Relaxed structures from a DFT study of interstitial N in HfO2 (P21/c); at a 3-fold site of O

They can include metastable forms, forms that only their symmetry keeps from distorting, and reference structures, such as a clean host or a free molecule. Many lattices were held, and may come from another functional. Learned potentials proposed many of the starting structures, and made any amorphous part.

A supercell with the defect (32 Hf, 1 N and 64 O atoms, net moment 1 μB), relaxed in r2SCAN:
97
Lattice="1.7293 0 -10.4475 9.3624 0 5.2101 -5.1136 -10.3633 0.0068" pbc="T T T"
O -1.321 -8.62 -9.626
Hf 0.4 -2.366 -9.334
Hf -2.487 -10.138 -8.891
O -0.754 -6.045 -8.66
O 4.347 -0.846 -8.659
O 1.047 -9.008 -7.939
O 1.054 -3.852 -7.943
O 1.56 -6.516 -7.737
O 1.549 -1.335 -7.732
O -1.76 -9.503 -7.006
O 3.368 -4.33 -7.029
Hf -0.024 -5.421 -6.76
Hf 5.096 -5.391 -6.761
Hf 5.088 -0.21 -6.747
Hf 2.205 -7.998 -6.323
Hf 2.208 -2.808 -6.329
Hf 7.3 -2.79 -6.31
O 3.931 -6.924 -6.056
O 3.936 -1.744 -6.053
O -1.196 -6.929 -6.037
O 0.629 -9.11 -5.332
O 5.733 -9.111 -5.31
O 0.643 -3.955 -5.341
O 5.741 -3.924 -5.346
O 1.121 -6.454 -5.125
O 6.226 -6.444 -5.122
O 1.18 -1.284 -5.146
O 6.224 -1.249 -5.108
O -2.196 -8.642 -4.396
O 2.935 -8.639 -4.416
O 2.934 -3.461 -4.417
O 8.04 -3.449 -4.408
Hf -0.393 -2.445 -4.222
Hf -0.463 -7.563 -4.14
Hf 4.66 -7.558 -4.134
Hf 4.65 -2.372 -4.144
Hf -3.394 -10.154 -3.694
Hf 1.755 -10.146 -3.688
Hf 1.772 -4.985 -3.703
Hf 6.873 -4.976 -3.715
O -1.632 -6.045 -3.424
O 3.494 -6.045 -3.434
O 3.463 -0.867 -3.433
O 8.607 -0.828 -3.427
O 0.18 -9.028 -2.722
O 5.285 -9.031 -2.704
O 0.213 -3.851 -2.733
O 5.299 -3.854 -2.736
O 0.681 -6.516 -2.512
O 5.794 -6.527 -2.512
O 0.623 -1.322 -2.507
O 5.784 -1.341 -2.515
O -2.639 -9.513 -1.796
O 7.59 -4.382 -1.821
O 2.499 -4.331 -1.794
O 2.467 -9.532 -1.745
Hf -0.891 -5.383 -1.537
Hf 4.231 -5.403 -1.527
Hf 4.216 -0.221 -1.543
Hf 9.323 -0.233 -1.512
Hf 1.315 -7.968 -1.082
Hf 6.423 -7.992 -1.081
Hf 1.325 -2.81 -1.095
Hf 6.438 -2.839 -1.126
O 8.245 -1.892 -0.972
O -2.065 -6.905 -0.825
O 3.066 -6.933 -0.841
O 3.047 -1.728 -0.823
O -0.269 -9.116 -0.116
O 4.855 -9.106 -0.097
O -0.252 -3.899 -0.118
O 4.86 -3.926 -0.117
O 0.224 -6.398 0.085
O 5.355 -6.435 0.103
O 5.37 -1.263 0.097
O 0.255 -1.246 0.121
O 7.213 -3.509 0.731
O 2.052 -3.426 0.81
O 1.922 -8.421 0.879
N 8.014 -0.446 1.046
Hf -1.314 -7.549 1.078
Hf 3.76 -7.546 1.09
Hf 3.791 -2.364 1.083
Hf 0.869 -10.117 1.497
Hf 0.893 -4.954 1.515
Hf 6.006 -4.958 1.507
O 2.656 -5.972 1.768
O 7.472 -1.279 2.037
O 4.404 -9.021 2.52
O 4.448 -3.83 2.494
O 4.932 -6.515 2.713
O 4.892 -1.319 2.726
O 1.665 -9.522 3.384
O 6.76 -4.283 3.398
Hf 8.504 -0.208 3.779
Hf 5.581 -7.98 4.13
O 7.278 -1.685 4.474

A supercell with the defect (32 Hf, 1 N and 64 O atoms, net moment 1 μB), relaxed in HSE06:
97
Lattice="1.7293 0 -10.4475 9.3624 0 5.2101 -5.1136 -10.3633 0.0068" pbc="T T T"
O -1.311 -8.637 -9.645
Hf 0.397 -2.366 -9.336
Hf -2.482 -10.137 -8.891
O -0.765 -6.063 -8.642
O 4.335 -0.863 -8.641
O 1.065 -3.853 -7.951
O 1.058 -9.007 -7.946
O 1.549 -6.513 -7.729
O 1.539 -1.333 -7.726
O -1.749 -9.486 -7.024
O 3.38 -4.31 -7.048
Hf -0.029 -5.422 -6.76
Hf 5.092 -5.391 -6.761
Hf 5.084 -0.212 -6.746
Hf 2.209 -7.999 -6.323
Hf 2.211 -2.807 -6.328
Hf 7.306 -2.791 -6.311
O -1.208 -6.912 -6.019
O 3.921 -6.908 -6.04
O 3.923 -1.726 -6.034
O 5.753 -3.922 -5.355
O 0.64 -9.109 -5.34
O 5.743 -9.11 -5.319
O 0.651 -3.951 -5.347
O 1.11 -6.455 -5.118
O 6.215 -6.446 -5.115
O 1.169 -1.287 -5.14
O 6.214 -1.252 -5.1
O -2.186 -8.659 -4.415
O 2.946 -8.655 -4.434
O 2.946 -3.479 -4.437
O 8.053 -3.467 -4.43
Hf -0.398 -2.446 -4.223
Hf -0.468 -7.562 -4.141
Hf 4.655 -7.557 -4.134
Hf 4.645 -2.371 -4.144
Hf -3.392 -10.153 -3.692
Hf 1.759 -10.146 -3.689
Hf 1.776 -4.984 -3.704
Hf 6.878 -4.974 -3.717
O -1.642 -6.062 -3.406
O 3.483 -6.062 -3.418
O 3.451 -0.885 -3.415
O 8.595 -0.845 -3.412
O 0.191 -9.029 -2.731
O 5.296 -9.032 -2.712
O 0.225 -3.853 -2.74
O 5.311 -3.855 -2.745
O 0.671 -6.513 -2.505
O 5.784 -6.525 -2.504
O 0.612 -1.319 -2.496
O 5.773 -1.34 -2.508
O -2.626 -9.494 -1.813
O 2.478 -9.516 -1.763
O 7.603 -4.363 -1.842
O 2.513 -4.312 -1.814
Hf -0.894 -5.383 -1.537
Hf 4.228 -5.403 -1.528
Hf 4.211 -0.221 -1.543
Hf 9.32 -0.236 -1.516
Hf 1.321 -7.967 -1.083
Hf 6.426 -7.994 -1.08
Hf 1.331 -2.81 -1.095
Hf 6.444 -2.841 -1.127
O 8.232 -1.873 -0.951
O -2.076 -6.887 -0.807
O 3.057 -6.913 -0.825
O 3.036 -1.71 -0.804
O -0.258 -9.114 -0.123
O 4.862 -9.109 -0.103
O -0.239 -3.897 -0.127
O 4.872 -3.925 -0.126
O 0.214 -6.4 0.092
O 5.345 -6.437 0.11
O 5.36 -1.262 0.105
O 0.243 -1.245 0.128
O 7.222 -3.527 0.714
O 2.065 -3.445 0.79
O 1.934 -8.437 0.857
Hf -1.318 -7.547 1.078
Hf 3.758 -7.544 1.09
Hf 3.787 -2.363 1.083
N 8.004 -0.463 1.095
Hf 0.869 -10.113 1.495
Hf 0.897 -4.953 1.515
Hf 6.011 -4.958 1.507
O 2.643 -5.992 1.787
O 7.46 -1.302 2.043
O 4.419 -9.017 2.516
O 4.46 -3.832 2.484
O 4.922 -6.51 2.721
O 4.879 -1.318 2.734
O 1.673 -9.513 3.369
O 6.77 -4.268 3.381
Hf 8.501 -0.205 3.782
Hf 5.585 -7.978 4.129
O 7.269 -1.668 4.49

A supercell with the defect (32 Hf, 1 N and 64 O atoms, net moment 1 μB), relaxed in PBEsol:
97
Lattice="1.7293 0 -10.4475 9.3624 0 5.2101 -5.1136 -10.3633 0.0068" pbc="T T T"
O -1.319 -8.62 -9.629
Hf 0.405 -2.359 -9.338
Hf -2.49 -10.132 -8.897
O -0.758 -6.047 -8.657
O 4.342 -0.846 -8.658
O 1.052 -9.007 -7.939
O 1.056 -3.849 -7.943
O 1.559 -6.516 -7.739
O 1.547 -1.333 -7.734
O -1.757 -9.5 -7.012
O 3.371 -4.329 -7.031
Hf -0.022 -5.424 -6.761
Hf 5.099 -5.395 -6.761
Hf 5.089 -0.214 -6.748
Hf 2.204 -8.005 -6.326
Hf 2.206 -2.812 -6.331
Hf 7.299 -2.793 -6.311
O 3.929 -6.925 -6.056
O 3.932 -1.742 -6.051
O -1.203 -6.922 -6.034
O 0.63 -9.109 -5.332
O 5.733 -9.114 -5.315
O 0.643 -3.952 -5.342
O 5.743 -3.923 -5.345
O 1.12 -6.453 -5.128
O 6.225 -6.443 -5.125
O 1.177 -1.281 -5.15
O 6.222 -1.248 -5.11
O -2.194 -8.646 -4.402
O 2.94 -8.644 -4.423
O 2.936 -3.462 -4.421
O 8.047 -3.453 -4.419
Hf -0.389 -2.44 -4.216
Hf -0.463 -7.559 -4.141
Hf 4.662 -7.554 -4.137
Hf 4.651 -2.366 -4.144
Hf -3.399 -10.15 -3.694
Hf 1.753 -10.142 -3.689
Hf 1.77 -4.981 -3.706
Hf 6.872 -4.967 -3.718
O -1.637 -6.052 -3.419
O 3.491 -6.048 -3.433
O 3.458 -0.868 -3.432
O 8.597 -0.84 -3.416
O 0.18 -9.028 -2.723
O 5.285 -9.029 -2.706
O 0.215 -3.855 -2.73
O 5.3 -3.854 -2.735
O 0.68 -6.517 -2.516
O 5.796 -6.526 -2.514
O 0.628 -1.331 -2.504
O 5.782 -1.342 -2.518
O -2.635 -9.513 -1.798
O 2.472 -9.525 -1.755
O 7.604 -4.362 -1.832
O 2.504 -4.33 -1.799
Hf -0.888 -5.387 -1.538
Hf 4.234 -5.408 -1.529
Hf 4.217 -0.225 -1.544
Hf 9.327 -0.234 -1.513
Hf 1.314 -7.973 -1.086
Hf 6.421 -7.997 -1.083
Hf 1.326 -2.816 -1.094
Hf 6.431 -2.843 -1.123
O 8.218 -1.854 -0.932
O -2.066 -6.903 -0.822
O 3.063 -6.929 -0.841
O 3.047 -1.729 -0.82
O -0.268 -9.117 -0.115
O 4.851 -9.107 -0.097
O -0.249 -3.901 -0.117
O 4.86 -3.926 -0.116
O 0.225 -6.399 0.084
O 5.354 -6.435 0.1
O 5.372 -1.262 0.094
O 0.255 -1.245 0.117
O 7.222 -3.525 0.721
O 2.056 -3.428 0.81
O 1.931 -8.43 0.865
Hf -1.31 -7.545 1.079
Hf 3.763 -7.54 1.088
Hf 3.792 -2.358 1.085
N 8.028 -0.443 1.143
Hf 0.872 -10.117 1.492
Hf 6.004 -4.955 1.507
Hf 0.89 -4.95 1.514
O 2.65 -5.976 1.772
O 7.443 -1.337 2.042
O 4.417 -9.007 2.523
O 4.449 -3.829 2.495
O 4.932 -6.511 2.711
O 4.886 -1.32 2.724
O 1.666 -9.527 3.379
O 6.765 -4.279 3.393
Hf 8.508 -0.208 3.762
Hf 5.581 -7.982 4.129
O 7.273 -1.674 4.479

A supercell with the defect (32 Hf, 1 N and 64 O atoms, net moment 1 μB), relaxed in RPBE:
97
Lattice="1.7293 0 -10.4475 9.3624 0 5.2101 -5.1136 -10.3633 0.0068" pbc="T T T"
O -1.344 -8.583 -9.591
Hf 0.402 -2.365 -9.331
Hf -2.491 -10.137 -8.89
O -0.731 -6.007 -8.696
O 4.371 -0.807 -8.695
O 1.031 -9.005 -7.929
O 1.043 -3.85 -7.934
O 1.574 -6.52 -7.748
O 1.564 -1.338 -7.74
O -1.784 -9.54 -6.971
O 3.347 -4.37 -6.995
Hf -0.021 -5.421 -6.763
Hf 5.102 -5.392 -6.763
Hf 5.091 -0.209 -6.748
Hf 2.203 -7.997 -6.323
Hf 2.208 -2.811 -6.332
Hf 7.294 -2.788 -6.306
O -1.173 -6.964 -6.071
O 3.954 -6.956 -6.089
O 3.961 -1.782 -6.09
O 0.616 -9.113 -5.322
O 5.719 -9.115 -5.299
O 0.635 -3.963 -5.335
O 5.726 -3.929 -5.335
O 1.196 -1.276 -5.156
O 1.136 -6.449 -5.135
O 6.241 -6.439 -5.133
O 6.237 -1.243 -5.116
O -2.217 -8.607 -4.361
O 2.914 -8.604 -4.384
O 2.91 -3.425 -4.382
O 8.015 -3.414 -4.371
Hf -0.385 -2.442 -4.226
Hf -0.459 -7.563 -4.141
Hf 4.663 -7.558 -4.135
Hf 4.653 -2.371 -4.145
Hf -3.397 -10.153 -3.693
Hf 1.752 -10.145 -3.686
Hf 1.769 -4.986 -3.703
Hf 6.868 -4.975 -3.714
O -1.611 -6.014 -3.456
O 3.518 -6.009 -3.466
O 3.486 -0.831 -3.468
O 8.627 -0.793 -3.454
O 0.165 -9.023 -2.711
O 5.269 -9.027 -2.694
O 0.199 -3.847 -2.725
O 5.282 -3.849 -2.724
O 0.696 -6.522 -2.523
O 5.81 -6.531 -2.521
O 0.635 -1.328 -2.518
O 5.799 -1.344 -2.525
O -2.663 -9.55 -1.76
O 2.475 -4.369 -1.756
O 7.568 -4.416 -1.789
O 2.446 -9.561 -1.716
Hf -0.888 -5.382 -1.539
Hf 4.233 -5.403 -1.525
Hf 4.219 -0.223 -1.543
Hf 9.325 -0.229 -1.51
Hf 1.311 -7.969 -1.082
Hf 6.421 -7.991 -1.08
Hf 1.32 -2.81 -1.094
Hf 6.435 -2.838 -1.125
O 8.266 -1.918 -1.004
O 3.087 -6.971 -0.873
O -2.042 -6.939 -0.86
O 3.068 -1.766 -0.859
O -0.284 -9.121 -0.107
O 4.844 -9.105 -0.089
O -0.268 -3.902 -0.109
O 4.846 -3.928 -0.106
O 0.239 -6.393 0.073
O 5.368 -6.43 0.094
O 5.382 -1.261 0.085
O 0.271 -1.243 0.112
O 7.204 -3.489 0.749
O 2.028 -3.389 0.846
O 1.902 -8.394 0.913
N 8.017 -0.434 1.033
Hf -1.31 -7.548 1.078
Hf 3.762 -7.55 1.089
Hf 3.792 -2.363 1.083
Hf 0.866 -10.117 1.497
Hf 0.891 -4.956 1.514
Hf 6.003 -4.957 1.508
O 2.683 -5.935 1.73
O 7.471 -1.284 2.024
O 4.387 -9.018 2.529
O 4.435 -3.825 2.504
O 4.948 -6.522 2.702
O 4.904 -1.321 2.717
O 1.647 -9.546 3.411
O 6.74 -4.311 3.43
Hf 8.508 -0.209 3.775
Hf 5.579 -7.98 4.132
O 7.292 -1.708 4.455
